Relaxed surfaces of Co4Rh (I4/m)

Miller indices refer to the conventional cell with roughly a = 5.7 Å, c = 3.6 Å. A slab's termination, or an adsorbate's site, needn't be the most stable one. Unless it was free, the lattice is the bulk crystal's, which may come from another functional.

A (121) slab (20 Co and 5 Rh atoms, net moment 42.9 μB), relaxed in r2SCAN:
25
Lattice="4.4132 0 0 2.1737 6.3508 0 0 0 22.6957" pbc="T T F"
Rh 3.694 1.295 7.181
Co 1.492 2.567 7.263
Co 3.634 3.873 7.276
Co 5.878 5.089 7.277
Co 3.665 6.336 7.282
Co 2.936 0.043 9.233
Co 0.758 1.257 9.227
Co 2.934 5.118 9.229
Co 2.932 2.524 9.259
Rh 5.137 3.814 9.276
Rh 0 0 11.348
Co 2.206 1.281 11.304
Co 4.363 2.551 11.346
Co 2.224 3.8 11.35
Co 4.381 5.07 11.392
Rh 1.45 2.537 13.42
Co 3.655 3.827 13.437
Co 3.653 1.233 13.467
Co 5.829 5.094 13.468
Co 3.651 6.307 13.462
Co 2.922 0.015 15.413
Co 0.709 1.262 15.419
Co 2.952 2.478 15.419
Co 5.095 3.784 15.433
Rh 2.893 5.056 15.514

A (231) slab (32 Co and 8 Rh atoms, net moment 69 μB), relaxed in r2SCAN:
40
Lattice="4.4132 0 0 -0.7904 9.1157 0 0 0 25.6394" pbc="T T F"
Co 3.504 2.696 7.4
Co 1.405 1.463 7.572
Rh 3.643 0.231 7.786
Co 0.674 8.111 8.155
Co 2.897 6.919 8.434
Co 0.679 5.77 8.682
Co 2.959 4.515 8.926
Rh 0.783 3.297 9.095
Co 2.953 1.968 9.543
Co 0.769 0.732 9.759
Co 2.125 8.659 10.067
Co -0.047 7.434 10.328
Rh 2.16 6.179 10.678
Co -0.033 4.937 10.955
Co 2.219 3.686 11.214
Co -0.01 2.504 11.463
Co 2.214 1.239 11.794
Rh 0.009 0.012 12.11
Co 1.417 7.877 12.442
Co 3.677 6.639 12.674
Co 1.395 5.408 12.965
Co 3.655 4.17 13.197
Rh 1.44 2.92 13.53
Co 3.649 1.693 13.846
Co 1.46 0.428 14.177
Co 2.853 8.362 14.425
Co 0.692 7.11 14.684
Rh 2.912 5.869 14.961
Co 0.706 4.614 15.312
Co 2.947 3.389 15.572
Co 0.68 2.2 15.881
Co 2.909 0.964 16.096
Rh -0.124 8.751 16.545
Co 2.113 7.532 16.713
Co -0.02 6.277 16.957
Co 2.175 5.128 17.205
Co -0.015 3.937 17.484
Rh 2.219 2.701 17.853
Co 0.044 1.469 18.067
Co 2.359 0.236 18.24

A (101) slab (16 Co and 4 Rh atoms, net moment 34.8 μB), relaxed in r2SCAN:
20
Lattice="4.4132 0 0 0.7246 4.3534 0 0 0 25.8665" pbc="T T F"
Co 4.43 2.222 7.378
Co 2.237 1.199 7.903
Rh 0.745 4.347 8.352
Co 2.93 3.226 8.97
Co 0.779 2.126 9.639
Co 2.937 1.017 10.186
Co 1.481 4.275 10.815
Rh 3.675 3.126 11.413
Co 1.474 1.988 12.018
Co 3.723 0.875 12.641
Co 2.205 4.148 13.225
Co 4.454 3.035 13.848
Rh 2.253 1.897 14.454
Co 4.447 0.748 15.052
Co 2.992 4.006 15.68
Co 0.736 2.898 16.228
Co 2.998 1.797 16.896
Rh 0.77 0.676 17.515
Co 3.692 3.825 17.963
Co 1.498 2.802 18.488

A (120) slab (36 Co and 9 Rh atoms, net moment 78 μB), relaxed in r2SCAN:
45
Lattice="3.5764 0 0 0 12.7589 0 0 0 24.6045" pbc="T T F"
Rh 0 10.149 7.232
Co 0 2.649 7.382
Co 0 5.112 7.357
Co 0 7.59 7.414
Co 0 12.69 7.363
Rh 1.788 1.26 8.393
Co 1.788 3.853 8.413
Co 1.788 6.424 8.427
Co 1.788 8.935 8.471
Co 1.788 11.418 8.482
Co 0 7.66 9.742
Co 0 10.237 9.731
Co 0 12.71 9.748
Co 0 2.551 9.775
Rh 0 5.11 9.772
Co 1.788 1.3 10.987
Co 1.788 3.783 11.007
Rh 1.788 8.936 11.031
Co 1.788 11.488 10.98
Co 1.788 6.39 11.055
Rh 0 0 12.302
Co 0 2.544 12.266
Co 0 5.134 12.302
Co 0 7.625 12.302
Co 0 10.215 12.339
Co 1.788 6.369 13.549
Co 1.788 1.27 13.625
Rh 1.788 3.823 13.574
Co 1.788 8.976 13.598
Co 1.788 11.459 13.618
Rh 0 7.649 14.832
Co 0 10.208 14.829
Co 0 0.049 14.856
Co 0 2.522 14.874
Co 0 5.099 14.863
Co 1.788 1.341 16.122
Co 1.788 3.824 16.134
Co 1.788 6.335 16.177
Co 1.788 8.906 16.191
Rh 1.788 11.499 16.212
Co 0 0.069 17.242
Co 0 5.169 17.19
Co 0 7.647 17.248
Co 0 10.11 17.222
Rh 0 2.61 17.372
